Relaxed structures: amorphous Co75P15Si10

A learned potential made each cell by melting and quenching, and DFT then relaxed it at 0 K.

A cell of the glass, with its volume free (Co75P15Si10), relaxed in r2SCAN:
100
Lattice="10.2939 0 0 0 10.2939 0 0 0 10.2939" pbc="T T T"
Co 0.051 0.532 0.06
P 6.105 6.242 0.087
Co 1.823 7.605 0.159
Co 9.463 4.603 0.271
Co 3.924 6.094 0.311
Co 8.159 2.012 0.435
Co 1.794 2.473 0.413
P 8.23 10.08 0.369
Co 4.226 2.179 0.755
Co 6.176 0.323 0.909
Co 9.777 8.536 0.87
P 3.158 4.211 1.052
Co 8.18 6.589 1.098
Co 5.465 4.464 1.256
P 0.211 6.35 1.261
P 6.324 2.476 1.557
Si 10.045 2.623 1.632
P 3.264 7.518 1.792
Co 4.039 9.485 1.808
P 2.824 0.956 1.926
Co 7.934 4.167 1.993
Co 1.142 4.464 1.999
Co 5.54 7.23 2.021
Co 1.419 9.398 2.036
Co 7.604 8.722 2.061
Co 9.389 0.27 2.331
Co 3.171 2.964 2.935
Co 3.596 5.513 2.92
Co 5.114 1.247 3.017
Co 1.471 7.057 2.959
P 5.783 9.453 2.951
Co 8.075 2.13 3.096
Si 7.229 6.169 3.112
Co 1.122 1.385 3.17
Co 9.56 5.714 3.24
Co 9.539 8.262 3.358
Co 5.619 3.575 3.544
Co 3.961 8.079 3.936
Co 10.101 3.341 4.001
Co 7.668 10.094 4.013
Co 3.13 0.128 4.103
Si 1.438 5.061 4.165
P 0.866 9.553 4.192
Co 7.711 4.341 4.409
Co 6.429 7.976 4.444
Co 5.326 5.914 4.578
Co 9.54 1.022 4.828
Si 1.87 2.699 4.894
Co 6.836 1.771 5.039
Co 3.628 4.218 5.003
Co 4.397 2.012 5.129
Co 5.388 10.001 5.137
Co 0.391 7.182 5.233
Co 2.828 6.494 5.281
Co 8.132 6.546 5.26
P 8.613 8.656 5.38
P 8.622 2.901 5.689
Co 9.942 4.993 5.71
Co 1.394 0.701 5.828
Co 2.279 8.686 5.812
Co 5.931 3.846 5.935
Co 4.583 7.769 6.249
Co 7.936 0.079 6.516
Co 3.507 0.277 6.591
Co 0.23 2.68 6.715
Si 6.317 6.165 6.748
Co 1.834 4.959 6.831
Co 0.046 9.222 6.756
Co 2.801 2.619 6.982
Co 7.996 4.7 6.987
Co 4.247 5.281 7.003
Co 5.787 1.29 7.079
Co 7.085 8.242 7.108
Si 9.252 6.932 7.234
P 5.255 9.458 7.506
Co 7.916 2.259 7.637
P 4.804 3.101 7.634
Co 1.246 7.193 7.586
Si 9.552 0.743 7.976
Co 10.087 4.877 8.144
Co 1.546 0.966 8.303
Co 3.104 8.897 8.253
P 1.49 3.358 8.529
Si 3.118 6.476 8.568
Co 5.219 7.306 8.606
Co 5.96 4.757 8.709
Co 6.79 0.067 8.805
Co 3.965 1.2 8.815
Co 8.828 8.923 8.763
Co 7.766 6.345 8.879
Si 0.863 9.084 9.027
P 7.991 3.843 9.113
Co 3.523 3.901 9.15
Co 9.945 2.598 9.242
Co 6.029 2.462 9.46
Co 10.005 6.874 9.479
Co 1.565 5.179 9.872
Si 4.714 9.333 9.938
Co 6.856 8.321 10.148
Co 2.517 10.241 10.268

A cell of the glass, with its volume free (Co75P15Si10), relaxed in r2SCAN:
100
Lattice="10.2987 0 0 0 10.2987 0 0 0 10.2987" pbc="T T T"
Co 6.274 9.459 0.093
Co 9.375 7.62 0.262
P 3.717 0.793 0.394
Co 6.523 3.617 0.594
Co 2.303 2.549 0.777
Co 2.307 4.965 0.822
Co 1.399 7.855 1.033
Co 5.652 1.372 1.147
Si 4.307 3.382 1.143
Si 0.185 5.937 1.243
Co 7.405 6.122 1.277
Co 1.806 0.156 1.355
P 7.603 0.302 1.476
Co 0.221 3.688 1.492
Si 10.022 9.379 1.524
P 8.407 4.162 1.595
Co 9.787 1.253 1.716
P 5.725 7.928 1.691
Co 3.659 7.202 1.797
Co 5.204 5.314 2.031
Co 7.78 8.477 2.011
Co 4.279 9.659 1.973
Co 7.639 2.273 2.372
Co 3.604 1.585 2.725
P 1.368 2.132 2.744
Si 2.262 8.754 2.869
Co 5.548 2.995 3.077
Co 3.04 3.975 3.061
Co 1.625 6.285 3.051
Co 9.446 5.412 3.194
Co 10.034 7.822 3.212
Co 8.607 0.078 3.465
Co 5.848 0.607 3.507
Co 6.324 6.832 3.546
Co 7.294 4.541 3.637
P 3.701 6.057 3.675
Co 0.792 0.093 3.751
Co 9.544 2.538 3.787
Co 4.412 8.338 4.001
Co 0.865 4.148 4.123
P 7.749 8.517 4.201
Co 3.233 0.039 4.458
Co 7.299 2.117 4.724
Co 4.96 4.618 4.704
Co 2.106 2.11 4.84
Co 4.48 2.309 5.011
Co 8.409 6.657 5.046
Co 1.923 8.213 5.032
Co 0.413 6.282 5.12
Co 9.76 8.892 5.31
P 9.501 0.966 5.427
Co 8.917 4.339 5.438
P 5.285 0.043 5.57
Co 2.551 4.391 5.723
P 6.524 5.834 5.654
Co 4.034 6.657 5.747
Co 7.466 10.204 5.669
Co 6.154 8.027 5.759
Co 0.186 2.817 6.209
Co 6.646 3.703 6.195
Co 1.19 0.22 6.289
Co 3.898 8.968 6.388
P 2.093 6.373 6.602
Co 3.519 1.102 6.85
Co 8.223 8.063 6.974
Co 5.852 1.562 7.098
Co 8.192 1.68 7.249
Co 4.385 3.545 7.163
Co 0.277 5.206 7.289
Co 0.712 7.998 7.256
Si 2.106 2.757 7.414
Co 7.94 5.591 7.441
Co 5.361 5.769 7.548
Si 9.443 9.752 7.717
Si 9.045 3.637 7.948
P 2.389 9.428 7.926
Si 5.5 8.139 7.993
Co 7.072 9.811 8.026
Co 3.24 7.399 8.098
Co 0.014 1.458 8.199
Co 2.669 4.901 8.287
P 9.442 6.914 8.381
Co 6.694 3.483 8.461
Co 4.618 10.192 8.613
Co 2.306 1.016 9.014
Co 0.834 3.64 9.232
Co 4.563 2.31 9.28
Co 1.068 6.479 9.328
Co 7.521 7.658 9.288
Si 6.761 1.367 9.369
Si 6.71 5.515 9.485
Co 0.724 9.372 9.496
Co 4.555 4.73 9.628
Co 9.072 5.132 9.796
Co 8.751 0.046 9.903
Co 5.222 7.144 10.031
Co 8.751 2.605 10.065
P 3.169 6.568 10.057
P 0.499 1.556 10.216
Co 3.21 8.926 10.159

A cell of the glass, with its volume free (Co75P15Si10), relaxed in r2SCAN:
100
Lattice="10.3043 0 0 0 10.3043 0 0 0 10.3043" pbc="T T T"
P 3.942 9.202 0.078
Co 5.704 5.062 0.252
Si 7.848 8.085 0.35
Co 9.454 3.932 0.371
Co 4.166 2.779 0.485
Co 1.7 3.736 0.632
Co 2.126 6.344 0.833
Co 7.395 0.273 0.927
Co 9.644 9.476 0.941
Co 1.635 9.004 1.007
P 7.59 4.587 1.187
Co 9.846 6.834 1.173
Co 1.056 0.979 1.352
Co 5.849 8.684 1.467
Co 3.487 0.583 1.636
P 5.55 1.29 1.833
Co 8.054 2.549 1.942
Si 5.026 6.467 1.947
Co 7.326 6.561 1.984
Co 3.659 4.489 2.152
Co 3.601 8.32 2.17
Co 10.267 2.932 2.312
Co 5.863 3.409 2.302
Si 9.07 0.681 2.594
Co 0.893 5.088 2.56
P 1.36 7.401 2.637
Co 2.305 2.594 2.683
Co 7.954 8.892 2.875
Co 8.812 4.68 3.14
Co 0.289 9.322 3.188
Co 6.89 1.047 3.461
Co 3.36 6.388 3.537
Co 9.467 7.051 3.451
Si 2.464 0.185 3.608
Co 4.81 9.887 3.563
Co 0.544 1.33 3.826
Co 4.36 1.995 3.775
Co 5.821 7.583 3.896
Co 5.217 4.974 4.194
P 7.486 6.191 4.198
Co 2.22 8.402 4.448
Co 8.702 2.544 4.469
Co 0.576 3.749 4.524
Co 2.899 4.176 4.475
P 6.351 2.856 4.566
Co 1.296 6.149 4.672
P 6.798 9.595 4.73
Co 8.922 0.08 4.907
P 0.021 8.163 5.109
Co 2.429 1.971 5.222
P 4.059 7.656 5.274
Co 8.093 7.942 5.446
Co 7.354 4.455 5.519
Co 9.471 5.73 5.453
Co 5.578 0.967 5.695
Co 3.6 9.963 5.707
P 0.188 1.874 5.843
Co 0.943 10.057 5.854
Co 3.3 5.797 6.131
Co 4.786 3.515 6.157
Co 5.838 6.196 6.376
Co 5.731 8.576 6.385
Co 9.46 3.62 6.632
Si 1.201 4.891 6.607
Co 7.305 2.258 6.798
Co 1.298 7.633 6.891
Co 7.412 10.046 6.933
P 3.626 1.703 6.999
P 7.997 5.631 7.24
Si 9.572 9.043 7.197
Co 9.325 1.128 7.555
Co 1.506 1.573 7.574
Si 2.336 9.68 7.598
Co 3.931 7.716 7.656
Co 4.775 10.297 7.819
Co 9.955 6.062 7.89
Co 7.822 7.687 7.863
Co 6.567 4.252 8.095
Co 4.39 5.151 8.152
Co 5.104 2.416 8.475
Co 2.152 5.896 8.51
Co 2.923 3.309 8.642
Co 0.522 3.81 8.594
Si 8.52 3.153 8.686
Si 6.991 0.955 8.789
Si 6.044 6.602 8.796
Co 8.533 9.679 9.149
Co 6.105 8.867 9.154
Co 0.573 10.157 9.231
Co 10.091 7.883 9.338
Co 2.203 8.184 9.261
Co 2.881 0.685 9.508
P 1.087 2.025 9.681
Co 8.108 5.93 9.736
P 0.369 5.59 9.922
Co 4.271 7.11 10.091
Co 5.207 0.645 10.154
Co 6.777 2.76 10.228
P 3.509 4.898 10.18
Co 9.22 1.499 10.259

A cell of the glass, with its volume free (Co75P15Si10), relaxed in r2SCAN:
100
Lattice="10.2862 0 0 0 10.2862 0 0 0 10.2862" pbc="T T T"
Co 2.201 2.896 0.018
P 4.016 4.148 0.064
Co 10.071 6.09 0.247
Si 1.243 0.934 0.346
Co 7.231 2.698 0.255
Co 2.229 5.552 0.429
Si 0.32 3.808 0.562
P 7.943 5.636 0.633
Co 4.526 9.916 0.679
Co 8.127 7.933 0.778
Co 7.348 10.252 0.813
Co 9.396 1.775 0.928
Co 9.864 9.625 1.106
P 5.724 1.417 1.292
Co 4.452 5.981 1.555
Co 5.923 8.176 1.64
Co 5.365 3.542 1.692
Co 1.162 7.533 1.658
Co 8.781 4.055 1.909
Co 3.453 1.691 1.961
Co 3.561 8.33 1.986
Co 2.957 4.033 2.246
Co 1.78 10.045 2.222
Co 6.663 5.661 2.294
Co 1.074 2.39 2.396
Co 0.757 5.147 2.506
Co 7.61 1.713 2.608
Co 9.146 6.751 2.584
Co 5.627 10.267 2.948
Si 9.727 0.752 3.025
P 2.716 6.394 2.951
Co 8.066 9.34 2.954
Co 0.073 8.82 3.36
Si 7.151 3.795 3.486
P 7.121 7.39 3.464
P 3.419 0.247 3.616
Co 4.878 7.086 3.724
Co 4.718 4.635 3.83
Co 5.447 2.336 3.882
Co 2.98 2.574 4.133
P 0.691 3.719 4.13
Co 2.583 8.439 4.087
Co 9.083 5 4.339
Co 0.662 6.737 4.273
Co 1.355 0.707 4.597
Co 2.42 5.015 4.632
Co 7.284 0.863 4.741
Co 9.463 2.255 4.766
Co 6.702 5.674 4.914
Co 6.482 8.905 4.859
Co 8.681 7.43 5.042
Co 4.838 0.514 5.267
Co 9.424 10.001 5.266
P 0.891 8.776 5.467
P 4.49 8.316 5.563
Co 7.418 3.385 5.678
Co 4.569 3.362 5.948
Co 4.456 5.909 5.984
Co 1.257 3.146 6.137
Si 2.835 1.597 6.191
Co 0.407 5.497 6.284
Co 2.174 7.184 6.285
Co 2.876 9.635 6.264
P 8.015 9.048 6.566
Si 0.356 1.086 6.722
Si 6.223 1.779 6.669
Co 8.32 5.489 6.702
Co 6.571 7.276 6.726
Si 9.441 3.474 6.877
P 2.547 4.975 6.852
Co 8.373 0.973 7.17
Co 6.148 4.855 7.208
Co 9.954 7.992 7.241
Co 5.977 9.64 7.168
Co 4.363 1.125 7.621
Co 4.091 7.845 7.697
Co 2.966 3.108 8.021
Si 1.705 8.913 7.966
Co 7.54 3.052 8.144
P 9.851 6.034 8.241
Co 2.178 0.846 8.477
Co 5.253 3.198 8.483
Co 3.81 5.454 8.616
P 5.669 6.587 8.596
Co 0.063 2.338 8.738
Co 1.114 4.522 8.691
Co 1.676 6.865 8.767
Co 8.117 9.211 8.813
Co 10.284 10.21 8.801
P 4.109 9.749 8.871
Co 7.866 6.708 8.974
Co 6.296 0.815 9.067
P 8.462 1.138 9.383
Co 8.843 4.343 9.39
Co 6.003 8.54 9.522
Si 10.135 8.14 9.673
Co 6.135 4.923 9.932
Co 4.207 1.847 9.974
Co 3.82 7.506 10.096
Co 2.046 9.09 10.261
